Relaxed surfaces of K2SiO3 (Cmce)

Miller indices refer to the conventional cell with roughly a = 5.5 Å, b = 11.2 Å, c = 12.7 Å. A slab's termination, or an adsorbate's site, needn't be the most stable one. Unless it was free, the lattice is the bulk crystal's, which may come from another functional.

A (010) slab (16 K, 24 O and 8 Si atoms), relaxed in r2SCAN:
48
Lattice="5.3397 0 0 0 12.4085 0 0 0 25.6558" pbc="T T F"
K 2.67 1.568 7.899
K 0 4.637 7.899
O 0 1.874 8.361
O 2.67 4.33 8.361
K 2.67 7.031 8.65
K 0 11.582 8.65
O 0 7.068 9.076
O 2.67 11.544 9.076
O 1.335 9.306 9.686
O 4.005 9.306 9.686
Si 0 2.153 9.939
Si 2.67 4.051 9.939
Si 0 8.341 10.046
Si 2.67 10.272 10.046
O 1.335 3.102 10.336
O 4.005 3.102 10.336
O 0 0.878 10.905
O 2.67 5.326 10.905
K 2.67 0.857 11.388
K 0 5.347 11.388
O 0 8.022 11.623
O 2.67 10.59 11.623
K 2.67 7.904 12.179
K 0 10.709 12.179
K 0 1.7 13.477
K 2.67 4.504 13.477
O 2.67 1.818 14.033
O 0 4.386 14.033
K 0 7.062 14.268
K 2.67 11.551 14.268
O 2.67 7.082 14.751
O 0 11.531 14.751
O 1.335 9.306 15.319
O 4.005 9.306 15.319
Si 2.67 2.137 15.61
Si 0 4.068 15.61
Si 2.67 8.357 15.717
Si 0 10.255 15.717
O 1.335 3.102 15.97
O 4.005 3.102 15.97
O 2.67 0.864 16.58
O 0 5.34 16.58
K 0 0.827 17.005
K 2.67 5.377 17.005
O 2.67 8.079 17.295
O 0 10.534 17.295
K 0 7.772 17.757
K 2.67 10.841 17.757

A (001) slab (8 K, 12 O and 4 Si atoms), relaxed in r2SCAN:
24
Lattice="5.3397 0 0 2.6698 5.676 0 0 0 26.2065" pbc="T T F"
K 5.34 4.315 7.734
O 2.67 3.705 7.799
K 5.34 0.474 8.719
O 2.67 1.089 8.725
Si 2.67 2.666 9.004
O 4.008 3.043 9.977
O 6.671 3.043 9.977
Si 5.34 2.711 10.949
O 5.34 1.149 11.33
K 2.67 0.647 11.471
O 5.34 3.74 12.176
K 2.67 4.167 12.207
K 5.34 1.509 13.999
O 2.67 1.936 14.031
K 5.34 5.029 14.736
O 2.67 4.527 14.877
Si 2.67 2.965 15.258
O 1.338 2.633 16.23
O 4.001 2.633 16.23
Si 5.34 3.01 17.203
O 5.34 4.587 17.481
K 2.67 5.202 17.488
O 5.34 1.971 18.408
K 2.67 1.361 18.473

A (041) slab (32 K, 48 O and 16 Si atoms), relaxed in r2SCAN:
96
Lattice="5.3397 0 0 2.6698 25.4578 0 0 0 30.1874" pbc="T T F"
K 2.67 17.509 7.566
O 5.34 17.541 8.154
K 5.34 14.757 8.419
O 2.67 15.151 8.761
K 2.67 12.632 9.704
Si 5.34 17.694 9.747
O 5.34 12.749 10.127
Si 2.67 15.828 10.219
O 3.994 16.853 10.35
O 6.685 16.853 10.35
O 5.34 19.12 10.456
K 2.67 5.807 10.71
K 5.34 8.304 10.837
K 2.67 19.198 11.047
O 5.34 5.632 11.242
O 2.67 8.432 11.256
O 1.334 10.746 11.284
O 4.005 10.746 11.284
Si 5.34 11.771 11.392
K 5.34 2.865 11.477
O 2.67 14.848 11.481
O 2.67 3.275 11.857
Si 2.67 9.905 11.877
K 5.34 15.01 11.96
K 2.67 0.755 12.798
Si 5.34 5.767 12.838
O 5.34 12.475 12.837
K 5.34 19.361 13.164
O 5.34 0.875 13.267
Si 2.67 3.935 13.317
K 2.67 12.739 13.347
O 5.34 7.246 13.448
O 1.335 4.953 13.466
O 4.005 4.953 13.466
O 2.67 10.001 13.482
K 2.67 16.393 13.74
O 2.67 19.228 13.684
K 2.67 21.954 13.663
K 2.67 7.368 13.924
K 5.34 10.025 14.044
O 5.34 16.63 14.212
O 5.34 22.011 14.15
O 4.006 24.31 14.374
O 6.673 24.31 14.374
Si 2.67 25.327 14.511
O 2.67 2.945 14.574
Si 5.34 23.424 14.89
K 5.34 3.073 15.053
K 5.34 14.085 15.135
Si 2.67 19.192 15.298
O 2.67 14.213 15.613
Si 5.34 17.289 15.677
O 4.004 18.306 15.813
O 6.676 18.306 15.813
O 5.34 0.528 15.975
O 2.67 20.605 16.037
K 5.34 7.134 16.143
K 2.67 9.791 16.263
K 2.67 0.766 16.447
K 5.34 20.662 16.524
O 5.34 23.388 16.503
O 2.67 7.157 16.705
O 5.34 9.912 16.74
O 1.335 12.205 16.721
O 4.005 12.205 16.721
K 2.67 4.419 16.841
Si 2.67 13.223 16.87
O 5.34 16.283 16.92
K 2.67 23.255 17.023
Si 5.34 11.391 17.349
O 5.34 4.683 17.351
K 2.67 16.403 17.389
K 5.34 2.149 18.227
Si 2.67 7.253 18.31
O 2.67 13.883 18.33
O 2.67 2.31 18.706
K 5.34 14.293 18.711
Si 5.34 5.387 18.796
O 1.334 6.412 18.903
O 4.005 6.412 18.903
O 2.67 8.726 18.932
O 5.34 11.526 18.945
K 5.34 23.418 19.14
K 5.34 8.854 19.35
K 2.67 11.351 19.477
O 2.67 23.496 19.731
O 1.345 0.305 19.837
O 3.994 0.305 19.837
Si 2.67 1.33 19.969
O 5.34 4.409 20.06
Si 2.67 24.922 20.44
K 2.67 4.526 20.483
O 2.67 2.007 21.426
K 5.34 2.401 21.768
O 2.67 25.075 22.034
K 5.34 25.107 22.621
